Relaxed crystal structures

LiFe(PO4)(OH) (P-1), relaxed in r2SCAN:
{"group": "P-1", "cell": {"a": 5.107, "b": 5.352, "c": 7.299, "alpha": 106.26, "beta": 109.29, "gamma": 97.99}, "sites": [["Li", "2i", 0.2519, 0.6077, 0.1748], ["Fe", "1a", 0, 0, 0], ["Fe", "1b", 0, 0, 0.5], ["H", "2i", 0.3564, 0.0696, 0.3458], ["P", "2i", 0.3236, 0.635, 0.7698], ["O", "2i", 0.1136, 0.6533, 0.8818], ["O", "2i", 0.1598, 0.9551, 0.2776], ["O", "2i", 0.2651, 0.7835, 0.6149], ["O", "2i", 0.3149, 0.339, 0.6657], ["O", "2i", 0.3666, 0.2431, 0.0669]]}

KLiFeO(PO4) (P21), relaxed in r2SCAN:
{"group": "P2_1", "cell": {"a": 4.894, "b": 5.697, "c": 9.487, "beta": 105.69}, "sites": [["K", "2a", 0.4381, 0.26, 0.8499], ["Li", "2a", 0.3543, 0.2481, 0.4903], ["Fe", "2a", 0.1096, 0.274, 0.1143], ["P", "2a", 0.7128, 0.255, 0.317], ["O", "2a", -0.0161, 0.0538, 0.9747], ["O", "2a", 0.5186, 0.2527, 0.1522], ["O", "2a", 0.0215, 0.2409, 0.2981], ["O", "2a", 0.3568, 0.5403, 0.606], ["O", "2a", 0.3388, 0.9832, 0.614]]}

KNaFeO(PO4) (P21/m), relaxed in r2SCAN:
{"group": "P2_1/m", "cell": {"a": 4.986, "b": 5.924, "c": 9.974, "beta": 102.99}, "sites": [["K", "2e", 0.4911, 0.25, 0.8561], ["Na", "2e", 0.3253, 0.25, 0.4837], ["Fe", "2e", 0.1032, 0.25, 0.1022], ["P", "2e", 0.6851, 0.25, 0.2912], ["O", "2a", 0, 0, 0], ["O", "2e", 0.5011, 0.25, 0.1388], ["O", "2e", 0.9886, 0.25, 0.2716], ["O", "4f", 0.3727, 0.5365, 0.637]]}

KNaFeO(PO4) (P21/m), relaxed in HSE06:
{"group": "P2_1/m", "cell": {"a": 5.034, "b": 5.961, "c": 10.005, "beta": 103.07}, "sites": [["K", "2e", 0.4908, 0.25, 0.8537], ["Na", "2e", 0.3222, 0.25, 0.4835], ["Fe", "2e", 0.0998, 0.25, 0.1016], ["P", "2e", 0.6822, 0.25, 0.291], ["O", "2a", 0, 0, 0], ["O", "2e", 0.4938, 0.25, 0.1411], ["O", "2e", 0.9803, 0.25, 0.2689], ["O", "4f", 0.3716, 0.5382, 0.6365]]}

RbNaFeO(PO4) (P21/m), relaxed in r2SCAN:
{"group": "P2_1/m", "cell": {"a": 4.982, "b": 5.987, "c": 10.168, "beta": 103.36}, "sites": [["Rb", "2e", 0.4576, 0.25, 0.8559], ["Na", "2e", 0.3236, 0.25, 0.483], ["Fe", "2e", 0.0941, 0.25, 0.1022], ["P", "2e", 0.6864, 0.25, 0.2972], ["O", "2a", 0, 0, 0], ["O", "2e", 0.4915, 0.25, 0.1495], ["O", "2e", 0.9843, 0.25, 0.2696], ["O", "4f", 0.362, 0.5393, 0.6298]]}

RbNaCoO(PO4) (P21/m), relaxed in r2SCAN:
{"group": "P2_1/m", "cell": {"a": 4.858, "b": 6.038, "c": 10.09, "beta": 102.7}, "sites": [["Rb", "2e", 0.4598, 0.25, 0.8523], ["Na", "2e", 0.321, 0.25, 0.4839], ["Co", "2e", 0.0854, 0.25, 0.0932], ["P", "2e", 0.6882, 0.25, 0.2941], ["O", "2a", 0, 0, 0], ["O", "2e", 0.4926, 0.25, 0.1455], ["O", "2e", 0.9957, 0.25, 0.2671], ["O", "4f", 0.3599, 0.5411, 0.6314]]}

LiV(PO4)(OH) (P-1), relaxed in r2SCAN:
{"group": "P-1", "cell": {"a": 5.137, "b": 5.319, "c": 7.288, "alpha": 106.32, "beta": 109.47, "gamma": 97.2}, "sites": [["Li", "2i", 0.2543, 0.6045, 0.1754], ["V", "1a", 0, 0, 0], ["V", "1b", 0, 0, 0.5], ["H", "2i", 0.3609, 0.0652, 0.3424], ["P", "2i", 0.3216, 0.6364, 0.7702], ["O", "2i", 0.1075, 0.6563, 0.8789], ["O", "2i", 0.1647, 0.9566, 0.274], ["O", "2i", 0.2652, 0.7892, 0.6163], ["O", "2i", 0.305, 0.3382, 0.6588], ["O", "2i", 0.3739, 0.2523, 0.0674]]}

KNaFeO(PO4) (Pbcn), relaxed in r2SCAN:
{"group": "Pbcn", "cell": {"a": 5.763, "b": 14.136, "c": 11.41}, "sites": [["K", "8d", 0.2801, 0.252, 0.3376], ["Na", "8d", 0.1901, 0.1093, 0.0777], ["Fe", "8d", 0.2537, 0.0171, 0.3137], ["P", "8d", 0.1674, 0.3786, 0.0818], ["O", "4c", 0, 0.0826, 0.25], ["O", "4c", 0.5, 0.0823, 0.25], ["O", "8d", 0.2922, 0.4135, 0.969], ["O", "8d", 0.1744, 0.2708, 0.0867], ["O", "8d", 0.912, 0.4141, 0.0839], ["O", "8d", 0.297, 0.4192, 0.1884]]}

Na2FeO(PO4) (Pbcn), relaxed in r2SCAN:
{"group": "Pbcn", "cell": {"a": 5.234, "b": 13.787, "c": 11.762}, "sites": [["Na", "8d", 0.2561, 0.2471, 0.326], ["Na", "8d", 0.2438, 0.1221, 0.0811], ["Fe", "8d", 0.2276, 0.0267, 0.3166], ["P", "8d", 0.1998, 0.382, 0.0882], ["O", "4c", 0, 0.1154, 0.25], ["O", "4c", 0.5, 0.085, 0.25], ["O", "8d", 0.2547, 0.387, 0.9588], ["O", "8d", 0.2676, 0.2814, 0.1321], ["O", "8d", 0.9106, 0.4045, 0.1087], ["O", "8d", 0.3623, 0.4602, 0.1482]]}

KNaFeO(PO4) (Pbcm), relaxed in r2SCAN:
{"group": "Pbcm", "cell": {"a": 5.017, "b": 19.266, "c": 5.906}, "sites": [["K", "4d", 0.814, 0.1769, 0.75], ["Na", "4d", 0.3423, 0.0083, 0.25], ["Fe", "4d", 0.296, 0.1992, 0.25], ["P", "4d", 0.7876, 0.1045, 0.25], ["O", "4c", 0.2212, 0.25, 0], ["O", "4d", 0.674, 0.1815, 0.25], ["O", "4d", 0.0983, 0.1146, 0.25], ["O", "8e", 0.699, 0.0683, 0.4643]]}

KNaFeO(PO4) (Ama2), relaxed in r2SCAN:
{"group": "Ama2", "cell": {"a": 5.862, "b": 19.266, "c": 4.998}, "sites": [["K", "4b", 0.25, 0.072, 0], ["Na", "4b", 0.25, 0.2568, 0.0444], ["Fe", "4b", 0.25, 0.4483, 0.9988], ["P", "4b", 0.25, 0.3525, 0.4937], ["O", "4a", 0, 0, 0.4257], ["O", "4b", 0.25, 0.3634, 0.8054], ["O", "4b", 0.25, 0.4294, 0.3778], ["O", "8c", 0.0337, 0.3162, 0.4069]]}
